Relaxed structures from a DFT study of the gas-phase ligand exchange CuCl + SiH(CH3)3 → CuH + SiCl(CH3)3

They can include metastable forms and fragments. Learned potentials proposed many of the starting structures.

The reactants' complex (3 C, 1 Cl, 1 Cu, 10 H and 1 Si atoms, singlet), relaxed in ωB97X-D3(BJ):
16
pbc="F F F"
Cu -1.007 2.049 -0.739
Cl -2.466 2.64 -2.121
C 1.493 -0.226 1.45
H 2.429 0.288 1.182
H 1.706 -1.305 1.52
H 1.179 0.123 2.446
Si 0.167 0.069 0.177
H 0.099 1.654 0.321
C -1.458 -0.699 0.664
H -1.804 -0.318 1.637
H -2.241 -0.499 -0.084
H -1.336 -1.792 0.749
C 0.72 -0.413 -1.534
H 0.949 -1.491 -1.554
H -0.061 -0.215 -2.285
H 1.629 0.133 -1.83
